Relaxed crystal structures

RuP4 (P21/c), relaxed in r2SCAN+rVV10:
{"group": "P2_1/c", "cell": {"a": 4.693, "b": 4.681, "c": 7.108, "beta": 99.5}, "sites": [["Ru", "2a", 0, 0, 0], ["P", "4e", 0.2148, 0.309, 0.2484], ["P", "4e", 0.3795, 0.6498, 0.0886]]}

RuP4 (P21/c), relaxed in r2SCAN+rVV10:
{"group": "P2_1/c", "cell": {"a": 4.736, "b": 9.372, "c": 7.166, "beta": 100.81}, "sites": [["Ru", "4e", 0.0759, 0.127, 0.1928], ["P", "4e", 0.8526, 0.2122, 0.4467], ["P", "4e", 0.4331, 0.2031, 0.7791], ["P", "4e", 0.2822, 0.0383, 0.9462], ["P", "4e", 0.3313, 0.9522, 0.3893]]}

RuP4 (C2221), relaxed in r2SCAN+rVV10:
{"group": "C222_1", "cell": {"a": 5.129, "b": 10.589, "c": 5.683}, "sites": [["Ru", "4b", 0, 0.1697, 0.25], ["P", "8c", 0.6775, 0.3203, 0.3581], ["P", "8c", 0.7037, 0.0119, 0.3052]]}

RuP4 (C2/c), relaxed in r2SCAN+rVV10:
{"group": "C2/c", "cell": {"a": 5.126, "b": 10.634, "c": 11.349, "beta": 89.91}, "sites": [["Ru", "4e", 0, 0.3392, 0.25], ["Ru", "4a", 0, 0, 0], ["P", "8f", 0.6772, 0.4927, 0.3045], ["P", "8f", 0.7048, 0.1811, 0.2751], ["P", "8f", 0.689, 0.844, 0.451], ["P", "8f", 0.6943, 0.152, 0.4665]]}

RuP4 (P41212), relaxed in r2SCAN+rVV10:
{"group": "P4_12_12", "cell": {"a": 4.693, "c": 13.996}, "sites": [["Ru", "4a", 0.3117, 0.3117, 0], ["P", "8b", 0.4667, 0.6205, 0.1246], ["P", "8b", 0.6672, 0.96, 0.0441]]}

NaRuP3 (P213), relaxed in r2SCAN+rVV10:
{"group": "P2_13", "cell": {"a": 7.119}, "sites": [["Na", "4a", 0.551, 0.551, 0.551], ["Ru", "4a", 0.8228, 0.8228, 0.8228], ["P", "12b", 0.0879, 0.8501, 0.0379]]}

RuP2 (Pnnm), relaxed in r2SCAN+rVV10:
{"group": "Pnnm", "cell": {"a": 5.11, "b": 5.892, "c": 2.887}, "sites": [["Ru", "2a", 0, 0, 0], ["P", "4g", 0.1626, 0.3734, 0]]}

RuP3 (P-1), relaxed in r2SCAN+rVV10:
{"group": "P-1", "cell": {"a": 5.527, "b": 8.379, "c": 5.778, "alpha": 104.2, "beta": 100.89, "gamma": 104.2}, "sites": [["Ru", "2i", 0.1646, 0.1297, 0.2104], ["Ru", "2i", 0.1648, 0.6268, 0.2426], ["P", "2i", 0.6026, 0.0642, 0.6977], ["P", "2i", 0.9417, 0.3331, 0.1496], ["P", "2i", 0.6054, 0.3253, 0.3274], ["P", "2i", 0.2271, 0.0715, 0.8174], ["P", "2i", 0.1404, 0.2514, 0.6237], ["P", "2i", 0.4941, 0.4613, 0.8012]]}

RuP4 (P-1), relaxed in r2SCAN+rVV10:
{"group": "P-1", "cell": {"a": 4.726, "b": 9.576, "c": 7.199, "alpha": 100.83, "beta": 100.86, "gamma": 81.36}, "sites": [["Ru", "1a", 0, 0, 0], ["Ru", "1c", 0, 0.5, 0], ["Ru", "2i", 0.9216, 0.2444, 0.5554], ["P", "2i", 0.1679, 0.1609, 0.282], ["P", "2i", 0.1969, 0.093, 0.7748], ["P", "2i", 0.5924, 0.1747, 0.9583], ["P", "2i", 0.5945, 0.0733, 0.423], ["P", "2i", 0.6879, 0.3374, 0.8164], ["P", "2i", 0.6426, 0.4195, 0.4059], ["P", "2i", 0.2278, 0.4195, 0.7296], ["P", "2i", 0.3154, 0.3277, 0.1591]]}
